Relaxed structures from a DFT study of an O vacancy near the interface of SiO2 on 4H-SiC(11-20)

They can include metastable forms and reference structures, such as a clean host or a free molecule. Learned potentials proposed many of the starting structures, and made any amorphous part.

A periodic cell (C80H4O56Si106, charge +1, net moment 1 μB), relaxed in r2SCAN:
246
Lattice="10.6618 0 0 0 10.0772 0 0.455 0.5969 26.1351" pbc="T T T"
C 8.093 2.124 0.503
Si 2.801 0.172 0.624
C 2.812 2.093 0.584
Si 6.339 7.628 0.644
C 6.414 9.527 0.609
Si 8.114 0.221 0.697
Si 4.559 5.199 0.717
C 4.548 7.088 0.653
C 10.042 7.236 0.696
Si 1.01 2.649 0.779
Si 6.318 2.731 0.763
C 0.928 4.544 0.776
C 6.326 4.603 0.81
Si 9.916 5.36 0.775
C 1.084 9.528 0.752
Si 1.172 7.681 0.878
Si 9.013 2.739 2.134
Si 0.121 0.183 2.224
Si 5.442 0.157 2.164
C 5.454 2.045 2.249
Si 3.688 2.68 2.187
C 3.677 4.563 2.236
C 7.264 7.116 2.201
Si 9.038 7.781 2.215
C 3.669 9.627 2.192
C 9.008 9.668 2.209
C 0.11 2.066 2.264
C 9.02 4.632 2.257
Si 1.904 5.173 2.29
Si 7.241 5.232 2.306
Si 3.714 7.723 2.25
C 1.974 7.044 2.361
Si 2.794 0.176 3.75
C 2.787 2.068 3.738
C 8.126 2.096 3.712
C 6.352 9.623 3.719
Si 8.122 0.203 3.751
Si 1.005 2.689 3.799
Si 6.344 2.69 3.781
C 1.009 4.571 3.816
C 6.342 4.58 3.807
Si 4.57 5.208 3.783
Si 9.903 5.221 3.803
C 4.604 7.107 3.771
C 9.907 7.124 3.765
Si 1.029 7.729 3.821
Si 6.372 7.74 3.758
C 1.02 9.618 3.76
Si 0.126 0.175 5.31
Si 5.458 0.173 5.285
C 0.121 2.066 5.327
C 5.457 2.066 5.311
Si 3.678 2.69 5.295
Si 9.01 2.7 5.292
C 3.68 4.58 5.316
C 9.011 4.588 5.326
Si 1.905 5.21 5.342
Si 7.235 5.214 5.335
C 1.913 7.106 5.345
C 7.245 7.111 5.301
Si 3.692 7.731 5.31
Si 9.016 7.741 5.309
C 3.682 9.62 5.291
C 9.007 9.632 5.292
Si 2.791 0.173 6.84
Si 8.12 0.178 6.84
C 2.788 2.067 6.835
C 8.12 2.072 6.836
C 4.576 7.106 6.842
C 9.905 7.112 6.848
Si 6.351 7.733 6.842
C 6.344 9.621 6.83
Si 1.01 2.691 6.868
Si 6.342 2.692 6.856
C 1.015 4.58 6.874
C 6.346 4.581 6.865
Si 4.571 5.211 6.857
Si 9.902 5.215 6.863
Si 1.02 7.733 6.871
C 1.012 9.621 6.851
C 5.452 2.067 8.394
C 10.781 2.069 8.411
Si 3.673 2.688 8.381
Si 9.006 2.693 8.39
C 3.681 4.577 8.394
C 9.013 4.582 8.395
Si 1.906 5.21 8.411
Si 7.237 5.212 8.399
C 1.909 7.107 8.404
C 7.24 7.107 8.378
Si 3.685 7.728 8.381
Si 9.015 7.733 8.388
C 3.676 9.617 8.381
C 9.005 9.622 8.381
Si 5.452 10.249 8.379
Si 10.783 10.252 8.396
C 2.779 2.06 9.911
C 8.112 2.067 9.931
Si 6.336 2.689 9.942
C 6.351 4.578 9.938
Si 4.574 5.206 9.933
Si 9.907 5.21 9.93
C 4.58 7.1 9.907
C 9.911 7.106 9.925
Si 1.021 7.732 9.941
Si 6.355 7.73 9.914
C 1.003 9.623 9.941
C 6.336 9.619 9.921
Si 2.781 10.245 9.924
Si 8.114 10.249 9.923
Si 1.005 2.691 9.96
C 1.02 4.579 9.953
Si 3.659 2.68 11.444
C 7.268 7.105 11.443
Si 3.692 7.714 11.437
C 5.436 2.067 11.488
C 10.764 2.081 11.527
Si 8.994 2.691 11.474
C 3.686 4.562 11.471
C 9.024 4.579 11.467
Si 1.919 5.21 11.49
Si 7.247 5.207 11.469
C 1.917 7.105 11.476
Si 9.039 7.735 11.465
C 3.666 9.604 11.467
C 8.996 9.622 11.463
Si 5.432 10.253 11.46
Si 10.772 10.258 11.486
C 2.725 2.034 12.929
C 4.633 7.038 12.914
Si 6.37 7.739 12.949
C 8.076 2.045 13.012
Si 6.321 2.687 13.044
C 6.367 4.57 13.028
Si 4.585 5.16 13.014
Si 9.939 5.226 12.985
C 9.943 7.109 13.015
Si 1.06 7.742 13.029
C 0.986 9.618 13.028
C 6.292 9.63 12.995
Si 2.752 10.232 13.004
Si 8.073 10.225 12.996
Si 1.008 2.723 13.082
C 1.071 4.621 13.069
Si 3.841 7.679 14.414
Si 3.556 2.594 14.452
Si 8.96 2.723 14.468
C 9.024 4.602 14.499
Si 7.277 5.297 14.5
C 7.254 7.157 14.49
Si 9.013 7.696 14.537
C 3.705 9.52 14.502
C 8.976 9.552 14.481
Si 10.684 10.215 14.529
C 5.344 2.041 14.573
C 10.707 2.031 14.617
C 3.713 4.499 14.605
Si 1.977 5.321 14.621
C 2.057 7.205 14.569
Si 5.433 10.226 14.584
H 8.478 9.931 15.381
H 2.862 2.082 15.65
O 4.752 7.263 15.751
O 3.046 9.476 15.838
O 6.192 9.47 15.838
O 5.471 2.696 15.888
O 0.947 5.046 15.855
O 6.43 5.017 15.872
Si 9.999 5.298 15.938
O 9.683 6.912 15.874
Si 6.29 7.824 15.936
O 0.539 9.469 15.894
O 8.436 2.326 15.997
O 0.323 2.405 16.04
Si 4.986 4.287 15.99
Si 1.765 8.414 15.99
Si 9.666 2.783 16.978
O 9.594 4.404 17.254
O 4.375 4.618 17.443
O 6.984 7.501 17.38
O 1.597 7.662 17.421
O 9.637 2.03 18.396
Si 7.115 8.058 18.88
Si 4.607 4.201 18.971
Si 1.771 7.682 19.01
O 8.596 8.753 19.13
O 5.868 9.051 19.132
O 3.94 2.774 19.242
O 6.183 4.128 19.308
O 3.338 7.971 19.253
O 0.628 8.72 19.629
O 3.701 10.38 19.622
O 1.509 6.327 19.857
Si 4.426 8.99 19.863
Si 9.34 2.088 19.976
O 3.916 5.262 19.96
O 7.048 6.917 20.003
Si 9.828 9.182 20.058
Si 3.285 1.702 20.222
O 1.685 1.901 20.259
O 7.794 2.341 20.313
O 9.738 0.609 20.552
Si 6.886 3.62 20.672
O 10.21 3.179 20.774
Si 2.605 5.606 20.83
Si 1.039 2.921 21.339
O 7.761 4.819 21.306
O 1.872 4.301 21.416
O 4.659 8.616 21.413
Si 7.23 6.319 21.484
O 3.705 1.779 21.776
O 5.774 3.278 21.767
O 3.151 6.533 22.048
O 5.843 6.444 22.298
O 8.425 7.094 22.297
Si 4.501 7.362 22.424
Si 4.958 2.229 22.667
O 1.026 2.256 22.822
Si 8.993 8.489 22.799
O 5.865 0.946 22.976
O 7.899 9.581 23.112
Si 7.138 0.714 23.933
O 8.061 2.042 23.904
O 4.433 7.924 23.922
O 10.19 8.401 23.857
O 4.496 2.91 24.035
O 10.035 3.765 24.02
Si 0.851 3.128 24.178
O 2.203 4.034 24.343
O 7.596 4.587 24.407
Si 8.639 3.318 24.738
Si 3.617 3.682 25.133
O 7.446 7.418 25.421
Si 3.963 8.37 25.39
Si 10.32 9.02 25.387
O 6.456 10.487 25.38
O 4.308 5.109 25.524
Si 7.759 5.79 25.514
O 0.97 9.996 25.516
O 3.87 10.008 25.48
O 9.131 10.118 25.488
O 0.737 2.467 25.651
H 6.005 2.903 25.726
O 9.373 5.651 25.669
O 2.469 7.762 25.686
H 1.913 5.537 26.043

A periodic cell (C80H4O56Si106), relaxed in r2SCAN:
246
Lattice="10.6618 0 0 0 10.0772 0 0.455 0.5969 26.1351" pbc="T T T"
C 8.096 2.096 0.539
Si 2.788 0.173 0.612
C 2.825 2.101 0.585
C 4.545 7.109 0.65
C 6.358 4.648 0.75
Si 4.58 5.222 0.7
C 1.063 9.517 0.748
C 6.357 9.641 0.724
Si 8.094 0.222 0.787
Si 1.02 2.647 0.777
Si 6.323 2.748 0.765
C 0.931 4.542 0.789
Si 9.911 5.341 0.784
C 10.039 7.21 0.768
Si 6.284 7.777 0.82
Si 1.168 7.672 0.886
Si 9.015 2.738 2.147
Si 0.117 0.184 2.233
Si 5.414 0.212 2.23
Si 3.689 2.704 2.189
C 3.69 4.587 2.229
C 3.651 9.648 2.202
C 0.114 2.068 2.267
C 5.452 2.096 2.277
C 9.016 4.631 2.269
Si 1.91 5.184 2.29
Si 7.247 5.25 2.282
C 7.274 7.135 2.263
Si 3.711 7.745 2.258
Si 9.051 7.782 2.263
C 9.008 9.665 2.271
C 1.976 7.054 2.377
C 2.785 2.085 3.743
C 8.124 2.107 3.73
Si 2.782 0.192 3.758
Si 8.116 0.215 3.79
Si 1.004 2.699 3.802
Si 6.345 2.718 3.796
C 1.012 4.58 3.819
C 6.347 4.605 3.798
Si 4.572 5.225 3.781
Si 9.903 5.227 3.812
C 4.602 7.126 3.78
C 9.91 7.128 3.804
Si 1.029 7.737 3.834
Si 6.365 7.764 3.798
C 1.015 9.627 3.774
C 6.341 9.648 3.759
Si 0.121 0.186 5.321
Si 5.452 0.193 5.311
C 0.119 2.077 5.332
C 5.454 2.086 5.324
Si 3.675 2.706 5.299
Si 9.007 2.712 5.304
C 3.68 4.595 5.316
C 9.01 4.599 5.335
Si 1.905 5.222 5.345
Si 7.235 5.232 5.335
C 7.244 7.127 5.33
Si 3.688 7.747 5.318
Si 9.015 7.752 5.335
C 3.676 9.636 5.3
C 9.003 9.642 5.321
C 1.913 7.117 5.355
Si 2.786 0.187 6.847
C 2.784 2.081 6.839
C 8.115 2.084 6.847
C 4.574 7.12 6.847
C 6.339 9.636 6.848
Si 8.116 0.19 6.86
Si 1.007 2.704 6.873
Si 6.338 2.707 6.866
C 1.013 4.592 6.876
C 6.344 4.596 6.865
Si 4.569 5.225 6.858
Si 9.9 5.226 6.871
C 9.905 7.122 6.866
Si 1.018 7.744 6.879
Si 6.348 7.748 6.86
C 1.009 9.633 6.859
C 5.447 2.08 8.401
C 10.777 2.081 8.414
Si 3.669 2.702 8.384
Si 9.001 2.706 8.398
C 3.679 4.59 8.393
C 9.01 4.593 8.4
Si 1.904 5.222 8.413
Si 7.235 5.225 8.401
C 1.907 7.118 8.407
C 7.239 7.119 8.388
Si 3.682 7.741 8.383
Si 9.014 7.745 8.401
C 3.671 9.63 8.384
C 9.002 9.634 8.395
Si 5.447 10.263 8.39
Si 10.778 10.264 8.403
C 2.774 2.072 9.911
C 8.107 2.079 9.937
Si 6.331 2.701 9.948
C 6.347 4.589 9.937
Si 4.572 5.217 9.933
Si 9.904 5.222 9.935
C 4.578 7.111 9.902
C 9.91 7.117 9.931
Si 1.019 7.743 9.942
Si 6.353 7.742 9.92
C 0.999 9.635 9.942
C 6.332 9.631 9.925
Si 2.777 10.257 9.926
Si 8.11 10.26 9.933
Si 1 2.702 9.963
C 1.016 4.589 9.951
Si 3.654 2.692 11.445
C 7.267 7.115 11.439
Si 3.688 7.725 11.431
C 5.431 2.078 11.488
C 10.759 2.091 11.525
Si 8.99 2.702 11.481
C 3.682 4.573 11.466
C 9.021 4.589 11.467
Si 1.915 5.22 11.489
Si 7.244 5.218 11.469
C 1.914 7.114 11.466
Si 9.037 7.745 11.471
C 3.663 9.615 11.46
C 8.992 9.632 11.467
Si 5.428 10.264 11.461
Si 10.767 10.269 11.489
C 2.72 2.045 12.923
C 4.635 7.046 12.894
Si 6.369 7.749 12.944
C 8.073 2.055 13.016
Si 6.319 2.698 13.047
C 6.365 4.579 13.02
Si 4.584 5.169 13.011
Si 9.936 5.236 12.988
C 9.939 7.119 13.014
Si 1.056 7.751 13.02
C 0.98 9.627 13.022
C 6.291 9.64 12.987
Si 2.744 10.243 12.996
Si 8.07 10.235 13.005
Si 1.002 2.732 13.083
C 1.066 4.628 13.06
Si 3.551 2.606 14.448
Si 3.833 7.69 14.386
Si 8.961 2.731 14.477
C 9.021 4.61 14.495
Si 7.275 5.307 14.497
C 2.057 7.21 14.531
C 7.248 7.165 14.477
Si 9.007 7.703 14.543
C 3.699 9.531 14.478
C 8.973 9.56 14.486
Si 10.685 10.215 14.537
C 10.709 2.036 14.617
C 5.338 2.051 14.568
C 3.71 4.508 14.596
Si 1.975 5.333 14.611
Si 5.424 10.235 14.572
H 8.482 9.936 15.392
H 2.853 2.091 15.641
O 4.735 7.265 15.712
O 0.944 5.051 15.836
O 3.045 9.483 15.806
O 6.176 9.477 15.819
O 5.455 2.701 15.883
O 6.424 5.014 15.857
Si 9.997 5.302 15.941
O 9.678 6.914 15.867
Si 6.269 7.829 15.923
O 0.547 9.447 15.883
O 8.441 2.333 15.999
O 0.327 2.414 16.03
Si 4.977 4.296 15.992
Si 1.78 8.398 15.972
Si 9.674 2.777 16.995
O 9.596 4.405 17.246
O 6.929 7.484 17.344
O 1.701 7.561 17.338
O 4.362 4.632 17.434
O 9.673 2.027 18.394
Si 7.163 8.123 18.816
Si 1.799 7.737 18.944
O 8.616 8.832 18.889
Si 4.587 4.184 18.962
O 5.885 9.09 19.102
O 3.99 2.715 19.163
O 3.395 7.949 19.181
O 6.159 4.141 19.303
O 0.703 8.864 19.343
O 3.668 10.354 19.638
O 1.5 6.408 19.835
Si 4.446 8.982 19.826
O 7.067 6.947 19.909
Si 9.336 1.951 19.978
O 3.83 5.181 19.96
Si 9.845 8.988 20.031
Si 3.3 1.706 20.189
O 1.714 1.968 20.224
O 7.785 2.311 20.238
O 9.71 0.483 20.5
Si 6.925 3.609 20.628
O 10.163 3.061 20.821
Si 2.537 5.628 20.813
O 7.79 4.833 21.217
Si 1.018 2.919 21.328
O 1.744 4.361 21.42
Si 7.25 6.34 21.377
O 4.652 8.615 21.389
O 3.743 1.843 21.735
O 5.865 3.266 21.782
O 3.143 6.526 22.03
O 5.835 6.422 22.189
O 8.401 7.132 22.197
Si 4.507 7.344 22.375
Si 4.981 2.263 22.655
O 1.112 2.239 22.812
O 5.809 0.957 23.062
O 7.593 9.319 23.434
Si 8.388 7.942 23.569
O 8.131 1.818 23.939
O 4.434 7.89 23.9
Si 7.036 0.623 24.038
O 4.497 2.974 24.009
O 10.04 3.639 24.027
O 9.912 8.209 24.073
Si 0.886 3.081 24.168
O 2.191 4.049 24.367
O 7.615 4.318 24.411
Si 8.681 3.107 24.745
O 7.527 7.043 24.653
Si 3.619 3.706 25.125
Si 7.806 5.613 25.367
Si 3.954 8.358 25.358
O 4.299 5.137 25.528
Si 10.259 8.967 25.459
O 0.927 9.94 25.517
O 3.838 9.995 25.466
O 6.371 10.642 25.537
O 9.092 10.076 25.622
O 0.779 2.43 25.655
O 9.402 5.578 25.668
O 2.472 7.74 25.703
H 5.966 2.937 25.76
H 1.902 5.536 26.048

A periodic cell (C80H4O56Si106), relaxed in r2SCAN:
246
Lattice="10.6618 0 0 0 10.0772 0 0.455 0.5969 26.1351" pbc="T T T"
C 8.104 2.123 0.498
Si 2.804 0.17 0.61
C 2.822 2.091 0.575
C 4.553 7.088 0.65
Si 6.346 7.63 0.633
C 6.425 9.526 0.588
Si 8.126 0.218 0.678
Si 4.57 5.199 0.706
C 10.042 7.239 0.672
C 1.083 9.529 0.731
Si 1.019 2.649 0.76
Si 6.33 2.731 0.751
C 0.935 4.545 0.764
C 6.336 4.603 0.799
Si 9.922 5.366 0.757
Si 1.166 7.684 0.858
Si 5.452 0.159 2.143
Si 9.021 2.741 2.117
Si 0.126 0.184 2.204
C 5.463 2.048 2.242
Si 3.698 2.681 2.174
C 3.684 4.565 2.228
C 9.029 4.635 2.248
C 7.27 7.118 2.197
Si 3.717 7.725 2.237
Si 9.047 7.783 2.191
C 3.676 9.629 2.183
C 9.015 9.67 2.201
C 0.12 2.069 2.251
Si 1.91 5.177 2.274
Si 7.25 5.234 2.29
C 1.975 7.049 2.348
Si 2.803 0.179 3.737
Si 8.13 0.205 3.738
C 2.796 2.072 3.73
C 8.136 2.1 3.704
Si 6.38 7.743 3.746
C 1.028 9.622 3.748
C 6.359 9.627 3.709
Si 1.014 2.693 3.784
Si 6.353 2.693 3.768
C 1.018 4.575 3.806
C 6.351 4.584 3.799
Si 4.578 5.211 3.771
Si 9.911 5.226 3.788
C 4.61 7.111 3.763
C 9.914 7.129 3.754
Si 1.035 7.732 3.806
Si 0.136 0.18 5.297
Si 5.467 0.178 5.273
C 0.131 2.071 5.318
C 5.467 2.072 5.304
Si 3.687 2.695 5.285
Si 9.019 2.705 5.28
C 3.689 4.586 5.309
C 9.021 4.593 5.318
Si 1.914 5.215 5.33
Si 7.244 5.22 5.324
C 1.921 7.112 5.336
C 7.253 7.117 5.295
Si 3.7 7.736 5.3
Si 9.025 7.746 5.296
C 3.69 9.625 5.284
C 9.015 9.637 5.284
Si 2.802 0.179 6.832
Si 8.131 0.184 6.83
C 2.799 2.074 6.829
C 8.13 2.079 6.829
Si 6.352 2.698 6.847
Si 4.58 5.217 6.849
C 4.585 7.113 6.838
C 9.914 7.119 6.841
Si 6.361 7.739 6.834
C 1.022 9.628 6.843
C 6.354 9.628 6.823
Si 1.02 2.698 6.858
C 1.025 4.587 6.866
C 6.356 4.588 6.858
Si 9.912 5.222 6.853
Si 1.03 7.739 6.862
C 5.463 2.075 8.389
C 10.793 2.078 8.404
Si 3.684 2.697 8.374
Si 9.016 2.702 8.381
C 3.692 4.586 8.389
C 9.024 4.591 8.388
Si 1.917 5.219 8.403
Si 7.247 5.22 8.392
C 1.919 7.116 8.399
C 7.251 7.116 8.375
Si 3.696 7.736 8.377
Si 9.027 7.741 8.381
C 3.687 9.625 8.376
C 9.016 9.631 8.375
Si 5.464 10.257 8.373
Si 10.794 10.26 8.388
C 2.792 2.07 9.907
C 8.124 2.078 9.924
Si 6.347 2.699 9.937
C 1.032 4.59 9.947
C 6.362 4.588 9.934
Si 4.586 5.215 9.93
Si 9.918 5.221 9.924
C 4.591 7.11 9.906
C 9.923 7.116 9.92
Si 1.034 7.741 9.938
Si 6.367 7.74 9.913
C 1.015 9.633 9.934
C 6.348 9.63 9.917
Si 2.794 10.254 9.922
Si 8.126 10.259 9.917
Si 1.017 2.701 9.954
Si 3.671 2.691 11.442
C 7.279 7.117 11.445
Si 3.705 7.725 11.442
C 5.448 2.079 11.483
C 10.777 2.092 11.52
Si 9.006 2.703 11.468
C 3.699 4.575 11.469
C 9.037 4.591 11.461
Si 1.932 5.222 11.488
Si 7.258 5.219 11.467
C 1.93 7.117 11.476
Si 9.052 7.746 11.463
C 3.679 9.616 11.466
C 9.008 9.633 11.457
Si 5.444 10.264 11.459
Si 10.785 10.269 11.481
C 2.739 2.047 12.926
C 4.644 7.052 12.922
C 8.088 2.059 13.003
Si 6.334 2.701 13.042
C 6.38 4.584 13.025
Si 4.598 5.173 13.017
Si 9.953 5.241 12.98
C 9.957 7.124 13.01
Si 1.077 7.755 13.037
Si 6.383 7.751 12.959
C 1 9.631 13.021
C 6.304 9.642 12.994
Si 2.766 10.243 13.008
Si 8.085 10.238 12.994
Si 1.021 2.737 13.077
C 1.085 4.635 13.064
Si 3.858 7.693 14.434
Si 3.57 2.607 14.451
Si 8.973 2.74 14.459
C 9.038 4.618 14.49
Si 7.291 5.314 14.502
C 7.268 7.173 14.501
Si 9.027 7.71 14.536
C 3.716 9.534 14.511
C 8.991 9.566 14.474
Si 10.698 10.231 14.522
C 10.719 2.048 14.604
C 5.358 2.053 14.569
C 3.728 4.511 14.606
Si 1.992 5.337 14.624
C 2.072 7.221 14.583
Si 5.447 10.236 14.589
H 8.497 9.945 15.377
H 2.872 2.091 15.645
O 4.78 7.283 15.764
O 3.065 9.486 15.849
O 6.213 9.489 15.84
O 5.481 2.704 15.884
O 6.444 5.021 15.868
O 0.96 5.054 15.85
Si 10.013 5.311 15.934
O 9.707 6.926 15.861
O 0.559 9.495 15.88
O 8.445 2.341 15.979
O 0.33 2.427 16.021
Si 5 4.296 16
Si 6.322 7.844 15.976
Si 1.773 8.431 16.023
Si 9.673 2.794 16.973
O 9.596 4.418 17.238
O 4.388 4.622 17.446
O 7.037 7.534 17.405
O 1.577 7.709 17.454
O 9.653 2.045 18.374
Si 7.159 8.074 18.941
Si 4.62 4.23 18.989
Si 1.69 7.727 19.068
O 5.84 8.995 19.125
O 8.581 8.81 19.241
O 3.959 2.804 19.266
O 6.195 4.164 19.315
O 3.266 8.01 19.309
O 3.76 10.41 19.614
O 0.56 8.706 19.712
O 1.482 6.309 19.837
O 3.913 5.303 19.949
Si 4.412 8.986 19.875
Si 9.365 2.079 19.963
O 7.072 6.908 20.044
Si 3.31 1.712 20.232
O 1.712 1.908 20.25
O 7.814 2.364 20.273
Si 9.77 9.133 20.345
O 9.783 0.654 20.561
O 10.231 3.213 20.726
Si 6.91 3.63 20.669
Si 2.59 5.622 20.813
Si 1.044 2.929 21.311
O 7.767 4.813 21.339
O 1.895 4.298 21.409
O 4.654 8.619 21.427
Si 7.241 6.32 21.54
O 5.789 3.25 21.747
O 3.716 1.766 21.793
O 3.118 6.55 22.041
O 5.796 6.394 22.278
O 8.353 7.069 22.441
Si 4.49 7.347 22.412
Si 9.093 8.51 22.585
Si 4.989 2.206 22.663
O 1.023 2.266 22.8
O 5.891 0.924 22.974
O 7.972 9.578 23.084
O 10.206 8.416 23.801
Si 7.194 0.663 23.894
O 8.071 2.035 23.901
O 4.435 7.903 23.919
O 4.524 2.902 24.031
O 10.043 3.769 24.022
Si 0.858 3.126 24.158
O 2.217 4.024 24.335
O 7.595 4.577 24.405
Si 8.642 3.311 24.719
Si 3.634 3.675 25.114
Si 10.321 9.007 25.31
O 7.446 7.416 25.431
Si 3.97 8.364 25.377
O 6.48 10.473 25.356
O 4.316 5.103 25.519
Si 7.767 5.796 25.491
O 0.982 9.982 25.497
O 3.881 10.003 25.475
O 9.153 10.124 25.482
O 0.75 2.463 25.636
H 6.014 2.89 25.722
O 9.378 5.645 25.661
O 2.478 7.756 25.683
H 1.921 5.536 26.031

A periodic cell (C80H4O56Si106, charge +2), relaxed in HSE06:
246
Lattice="10.6618 0 0 0 10.0772 0 0.455 0.5969 26.1351" pbc="T T T"
Si 2.833 0.165 0.628
C 2.855 2.095 0.583
C 8.112 2.12 0.557
C 4.591 7.096 0.637
C 6.409 9.583 0.68
Si 8.13 0.233 0.796
Si 1.045 2.635 0.781
Si 6.341 2.745 0.8
C 0.959 4.532 0.805
C 6.361 4.639 0.83
Si 4.587 5.213 0.759
Si 9.956 5.354 0.832
C 10.092 7.225 0.795
Si 6.322 7.712 0.757
C 1.115 9.517 0.768
Si 1.22 7.669 0.92
Si 5.461 0.162 2.245
Si 3.715 2.669 2.204
Si 9.043 2.726 2.174
C 7.304 7.118 2.211
C 3.696 9.621 2.208
Si 0.155 0.167 2.252
C 0.141 2.049 2.268
C 5.483 2.046 2.279
C 3.714 4.554 2.263
C 9.046 4.619 2.293
Si 1.937 5.152 2.319
Si 7.277 5.228 2.338
Si 3.747 7.723 2.276
Si 9.091 7.776 2.281
C 9.04 9.657 2.274
C 2.024 7.024 2.39
C 2.812 2.046 3.747
C 8.153 2.075 3.74
Si 2.817 0.155 3.771
Si 8.152 0.184 3.807
Si 1.032 2.663 3.814
Si 6.374 2.674 3.813
C 1.038 4.545 3.836
C 6.372 4.565 3.825
Si 4.599 5.186 3.811
Si 9.934 5.196 3.841
C 4.641 7.087 3.783
C 9.941 7.097 3.811
Si 6.398 7.726 3.799
C 1.049 9.592 3.78
C 6.38 9.605 3.765
Si 1.064 7.703 3.85
Si 0.152 0.139 5.333
Si 5.48 0.143 5.322
C 0.146 2.029 5.335
C 5.481 2.035 5.329
Si 3.702 2.656 5.311
Si 9.037 2.665 5.319
C 3.707 4.546 5.33
C 7.279 7.076 5.318
Si 3.719 7.698 5.329
Si 9.049 7.706 5.349
C 3.707 9.587 5.303
C 9.035 9.596 5.327
C 9.038 4.551 5.351
Si 1.933 5.173 5.364
Si 7.265 5.18 5.36
C 1.944 7.069 5.363
C 2.81 2.02 6.84
C 4.604 7.059 6.85
C 8.141 2.025 6.851
Si 1.033 2.643 6.881
Si 6.365 2.646 6.876
C 1.039 4.532 6.886
C 6.37 4.535 6.877
Si 4.596 5.164 6.873
Si 9.928 5.167 6.888
C 9.933 7.062 6.874
Si 1.046 7.685 6.891
Si 6.376 7.687 6.861
C 1.037 9.573 6.863
C 6.368 9.574 6.85
Si 2.812 10.204 6.853
Si 8.143 10.209 6.868
C 5.47 2.008 8.403
C 10.8 2.009 8.415
Si 3.693 2.63 8.387
Si 9.026 2.634 8.404
C 3.703 4.518 8.397
C 9.034 4.522 8.41
Si 1.929 5.151 8.423
Si 7.261 5.153 8.413
C 1.934 7.046 8.413
C 7.266 7.047 8.388
Si 3.708 7.67 8.388
Si 9.039 7.673 8.41
C 3.697 9.558 8.384
C 9.027 9.562 8.397
Si 5.472 10.191 8.395
Si 10.802 10.193 8.405
C 2.795 1.988 9.906
C 8.128 1.994 9.936
C 6.37 4.507 9.943
Si 4.594 5.136 9.933
Si 9.927 5.138 9.945
C 4.602 7.028 9.903
C 9.933 7.032 9.939
Si 1.041 7.659 9.947
Si 6.375 7.659 9.922
C 6.355 9.548 9.927
C 1.022 9.551 9.94
Si 2.798 10.174 9.924
Si 8.131 10.176 9.933
Si 1.023 2.619 9.962
Si 6.353 2.619 9.95
C 1.037 4.506 9.956
Si 3.675 2.599 11.437
C 7.287 7.022 11.444
Si 3.709 7.633 11.429
C 5.45 1.985 11.488
C 10.777 1.995 11.522
Si 9.008 2.605 11.475
C 3.701 4.48 11.459
C 9.039 4.493 11.477
Si 1.936 5.126 11.49
Si 7.264 5.126 11.473
C 1.936 7.018 11.473
Si 9.056 7.647 11.477
C 3.682 9.522 11.456
C 9.013 9.534 11.465
Si 5.446 10.171 11.46
Si 10.786 10.173 11.479
C 2.737 1.94 12.911
C 4.651 6.947 12.894
Si 6.384 7.649 12.947
C 8.086 1.942 13.006
Si 6.33 2.594 13.046
C 6.382 4.476 13.022
Si 4.6 5.071 12.994
Si 9.953 5.123 12.996
C 9.956 7.004 13.028
Si 1.072 7.64 13.02
C 1.002 9.515 13.008
C 6.301 9.539 12.993
Si 2.766 10.139 12.986
Si 8.082 10.12 12.992
Si 1.026 2.626 13.067
C 1.082 4.523 13.066
Si 3.569 2.504 14.427
Si 8.979 2.602 14.448
Si 3.845 7.587 14.382
C 9.032 4.474 14.52
Si 7.285 5.193 14.497
C 7.263 7.05 14.488
C 3.706 9.43 14.485
C 8.982 9.434 14.475
Si 10.689 10.094 14.488
C 10.728 1.907 14.59
C 5.354 1.953 14.579
C 3.721 4.406 14.561
Si 1.987 5.221 14.609
C 2.064 7.103 14.553
Si 9.024 7.571 14.553
Si 5.437 10.131 14.576
H 8.487 9.82 15.372
H 2.871 2.008 15.63
O 4.739 7.162 15.714
O 0.961 4.914 15.848
O 3.04 9.397 15.789
O 6.191 9.358 15.823
O 5.456 2.617 15.876
Si 4.976 4.213 15.946
O 6.436 4.912 15.863
O 9.67 6.751 15.899
Si 6.271 7.71 15.919
O 0.538 9.365 15.865
O 8.477 2.146 15.988
O 0.378 2.211 16.014
Si 10.016 5.142 15.96
Si 1.779 8.322 15.954
Si 9.728 2.568 16.922
O 9.673 4.157 17.283
O 4.29 4.652 17.325
O 6.885 7.373 17.391
O 1.626 7.6 17.395
O 9.665 1.646 18.375
O 8.273 9.318 18.436
Si 7.051 8.246 18.732
Si 4.371 4.592 18.909
Si 1.495 8.086 18.918
O 5.618 8.898 19.031
O 10.929 9.188 18.998
Si 9.574 9.993 19.04
O 2.911 8.719 19.282
O 3.767 3.211 19.39
O 5.908 4.662 19.395
O 3.498 5.76 19.588
O 4.162 0.774 19.698
O 7.694 2.78 19.858
Si 4.295 9.274 19.855
Si 9.154 2.192 19.978
O 1.213 6.903 19.994
O 7.512 7.459 20.061
O 1.715 1.981 20.27
Si 3.338 1.987 20.289
O 9.264 0.645 20.463
Si 6.795 3.96 20.533
O 10.151 3.197 20.669
Si 2.336 5.949 20.702
O 7.747 5.099 21.13
Si 1.007 3.074 21.243
O 1.663 4.549 21.158
Si 7.263 6.606 21.409
O 4.421 8.834 21.401
O 5.933 3.351 21.727
O 3.683 2.122 21.857
O 5.731 6.659 21.936
O 3.055 6.643 21.983
Si 4.392 7.504 22.314
O 8.229 7.097 22.602
Si 5.021 2.432 22.676
O 1.03 2.465 22.736
O 5.811 1.089 23.051
O 7.566 9.436 23.514
Si 8.354 8.098 23.819
O 4.43 7.91 23.88
O 8.093 1.964 23.969
O 4.631 3.147 24.045
Si 7.007 0.767 24.067
O 10.035 3.753 24.08
O 9.926 8.268 24.13
Si 0.883 3.189 24.172
O 2.24 4.079 24.354
O 7.63 4.501 24.454
Si 8.673 3.236 24.794
Si 3.649 3.748 25.156
O 7.558 7.38 25.199
Si 3.966 8.355 25.36
Si 7.819 5.698 25.526
Si 10.335 9.01 25.513
O 3.875 9.985 25.478
O 6.383 0.619 25.566
O 0.806 2.468 25.622
O 4.296 5.179 25.583
O 0.995 9.967 25.551
O 9.155 10.113 25.625
O 9.415 5.655 25.715
O 2.495 7.741 25.717
H 6.009 2.993 25.76
H 1.933 5.543 26.073
